Relaxed point defects in SiGe2Be3As6 (Fdd2)

Each is one defect in a periodic cell, named by the atoms that it adds and removes. Nearby atoms may have rearranged, and its site needn't be the most stable one. Unless it was free, the lattice is the bulk crystal's, which may come from another functional.

One interstitial H atom (As36Be18Ge12HSi6, charge +1), loosely relaxed in r2SCAN+rVV10:
73
Lattice="0 0 10.7408 -11.3759 0 5.3704 0 -11.386 5.3704" pbc="T T T"
As -0.09 -1.915 1.361
Be -1.901 -1.9 2.702
As -1.986 -3.722 4.028
As -1.833 -0.121 4.083
Ge -3.821 -7.578 5.429
Be 0.001 -7.594 5.386
Ge -7.543 -3.795 5.4
Be -3.785 -3.776 5.39
As -3.913 -9.606 6.737
As -3.891 -1.952 6.701
As -7.457 -1.772 6.724
As -7.617 -5.805 6.754
As -0.053 -5.82 6.764
As -3.721 -5.555 6.774
Be -5.693 -9.471 8.078
Ge -1.905 -9.509 8.068
Si -5.672 -5.678 8.09
Be -1.878 -5.695 8.065
Be -9.397 -5.638 8.08
Ge -9.448 -1.855 8.081
Be -5.675 -1.896 8.076
Ge -1.886 -1.841 8.054
As -5.591 -7.645 9.391
As -9.598 -7.467 9.389
As -2.014 -7.484 9.406
As -9.36 -3.872 9.418
As -1.8 -3.877 9.378
As -5.772 -3.717 9.397
As -5.622 -0.113 9.447
As -5.747 -11.247 9.455
Ge -0.008 -7.691 10.724
Be -11.366 -0.021 10.739
Si -11.367 -11.354 10.762
Be -7.577 -11.372 10.753
Si -3.791 -11.373 10.765
Ge -7.59 -7.555 10.759
Be -3.797 -7.605 10.757
Ge -11.362 -3.815 10.77
Be -7.569 -3.768 10.761
Ge -3.779 -3.795 10.781
H -0.558 -4.839 11.218
As -0.112 -9.653 12.113
As -7.691 -9.582 12.087
As -11.269 -9.406 12.082
As -3.694 -9.416 12.08
As -3.862 -5.82 12.13
As -7.526 -5.555 12.135
As -7.669 -1.946 12.075
As -11.254 -1.791 12.09
As -3.68 -1.772 12.1
Be -9.469 -9.473 13.436
Ge -5.695 -9.494 13.448
Be -1.907 -9.481 13.443
Si -9.48 -5.695 13.449
Be -5.693 -5.682 13.437
Be -9.461 -1.883 13.428
Si -1.984 -5.73 13.541
Ge -5.676 -1.861 13.455
As -9.52 -3.717 14.737
As -1.956 -11.251 14.827
As -9.528 -11.245 14.823
As -9.364 -7.655 14.764
As -1.823 -7.69 14.81
As -5.792 -7.471 14.779
As -5.562 -3.892 14.774
As -9.409 -0.115 14.825
Be -11.329 -3.515 15.966
Si -7.571 -11.371 16.137
Be -3.794 -11.379 16.12
Be -7.573 -7.594 16.128
As -7.479 -9.411 17.447
As -11.346 -5.789 17.642
Ge -9.476 -9.505 18.812

One interstitial H atom (As36Be18Ge12HSi6, charge -1), loosely relaxed in r2SCAN+rVV10:
73
Lattice="0 0 10.7408 -11.3759 0 5.3704 0 -11.386 5.3704" pbc="T T T"
As -0.089 -1.99 1.292
Be -1.89 -1.912 2.653
As -2.011 -3.723 3.978
As -1.831 -0.133 4.047
Be -0.034 -7.586 5.344
Be -3.798 -3.783 5.355
Ge -0.019 -3.811 5.36
Si -11.367 -0.008 5.379
Be -7.583 -0.011 5.362
Si -3.788 -0.008 5.365
As -3.893 -9.608 6.687
As -7.647 -5.823 6.738
As -0.176 -5.799 6.696
As -3.751 -5.565 6.732
As -3.883 -1.965 6.679
As -7.485 -1.821 6.678
Be -5.669 -9.496 8.039
Ge -1.893 -9.509 8.045
Be -9.479 -5.713 8.036
Si -5.696 -5.699 8.047
Be -1.936 -5.68 8.045
Be -5.692 -1.912 8.023
Ge -9.471 -1.905 8.051
Ge -1.883 -1.887 8.053
As -5.572 -7.673 9.343
As -5.775 -3.727 9.345
As -5.746 -11.272 9.423
As -9.587 -7.488 9.39
As -1.992 -7.486 9.383
As -9.376 -3.927 9.39
As -1.785 -3.906 9.39
As -5.629 -0.139 9.421
Be -3.785 -7.604 10.712
Ge -7.566 -7.549 10.743
Be -7.563 -3.774 10.71
Ge -3.786 -3.811 10.735
Be -11.372 -0.005 10.727
Si -7.586 -0.01 10.743
Be -3.794 -0.01 10.718
Ge 0.001 -7.583 10.764
As -11.272 -9.417 12.046
As -3.696 -9.429 12.041
As -7.687 -9.596 12.066
As -0.113 -9.612 12.084
As -3.84 -5.822 12.103
As -7.431 -5.527 12.079
As -7.691 -1.973 12.05
As -11.261 -1.793 12.067
As -3.691 -1.789 12.069
H -9.413 -7.305 12.235
Si -9.459 -6.083 13.151
Be -9.473 -9.483 13.434
Ge -5.697 -9.517 13.421
Be -1.908 -9.502 13.406
Be -5.656 -5.683 13.416
Si -1.891 -5.691 13.417
Be -9.489 -1.986 13.439
Ge -5.69 -1.897 13.423
As -9.58 -3.904 14.616
As -1.816 -7.673 14.706
As -9.539 -11.287 14.789
As -1.953 -11.271 14.8
As -9.372 -7.736 14.838
As -5.805 -7.485 14.752
As -5.588 -3.906 14.771
As -9.418 -0.162 14.795
Be -11.323 -3.805 16.047
Be -7.576 -7.618 16.139
Ge -3.8 -7.576 16.098
Ge -7.646 -3.842 16.055
As -7.475 -9.445 17.439
As -11.313 -5.567 17.478
Ge -9.482 -9.523 18.812

One interstitial H atom (As36Be18Ge12HSi6, atomic moments summing to 0.6 μB), loosely relaxed in r2SCAN+rVV10:
73
Lattice="0 0 10.7408 -11.3759 0 5.3704 0 -11.386 5.3704" pbc="T T T"
As -0.106 -1.981 1.317
Be -1.915 -1.889 2.673
H -0.256 -5.66 3.888
As -2.051 -3.648 4.036
As -1.844 -0.13 4.068
Ge -3.828 -7.608 5.397
Be -0.024 -7.639 5.385
Be -3.824 -3.771 5.39
Ge -0.028 -3.8 5.383
Be -7.589 -0.017 5.366
Si -3.806 -0.014 5.376
Be -0.009 -0.01 5.373
As -3.923 -9.63 6.721
As -7.619 -5.837 6.733
As -0.057 -5.831 6.743
As -3.727 -5.577 6.735
As -3.907 -1.96 6.706
As -7.483 -1.803 6.713
Be -9.461 -5.707 8.02
Be -5.693 -9.493 8.071
Ge -1.912 -9.521 8.06
Si -5.674 -5.701 8.078
Be -1.888 -5.709 8.057
Ge -9.481 -1.889 8.07
Be -5.693 -1.917 8.067
Ge -1.897 -1.893 8.066
As -5.761 -11.279 9.436
As -5.585 -7.665 9.386
As -9.607 -7.486 9.375
As -2.025 -7.498 9.379
As -9.395 -3.921 9.377
As -1.814 -3.918 9.379
As -5.785 -3.74 9.381
As -5.639 -0.134 9.434
Ge -7.6 -7.584 10.746
Ge -0.014 -7.59 10.726
Be -7.593 -3.793 10.738
Be -0.008 -3.777 10.703
Si -7.589 -0.008 10.75
Be -3.807 -0.016 10.729
Be -3.786 -7.578 10.786
Ge -3.786 -3.875 10.796
Si -0.01 -0.016 10.752
As -3.704 -9.44 12.049
As -7.698 -9.615 12.068
As -0.116 -9.603 12.075
As -11.273 -9.452 12.077
As -7.502 -5.575 12.107
As -7.69 -1.971 12.056
As -11.266 -1.786 12.099
As -3.697 -1.804 12.062
As -3.728 -5.838 12.201
Be -9.473 -9.504 13.425
Ge -5.702 -9.522 13.426
Be -1.92 -9.531 13.411
Si -9.472 -5.702 13.439
Be -5.634 -5.712 13.422
Be -9.478 -1.898 13.425
Ge -5.687 -1.89 13.427
Si -1.488 -5.69 13.762
As -9.381 -7.679 14.728
As -9.575 -3.727 14.723
As -9.549 -11.271 14.812
As -1.967 -11.284 14.806
As -1.847 -7.786 14.787
As -5.812 -7.496 14.751
As -5.593 -3.916 14.755
As -9.425 -0.132 14.815
Be -7.594 -7.622 16.109
Ge -7.585 -3.821 16.116
As -7.49 -9.434 17.435
As -11.257 -5.567 17.379
Ge -9.493 -9.518 18.806
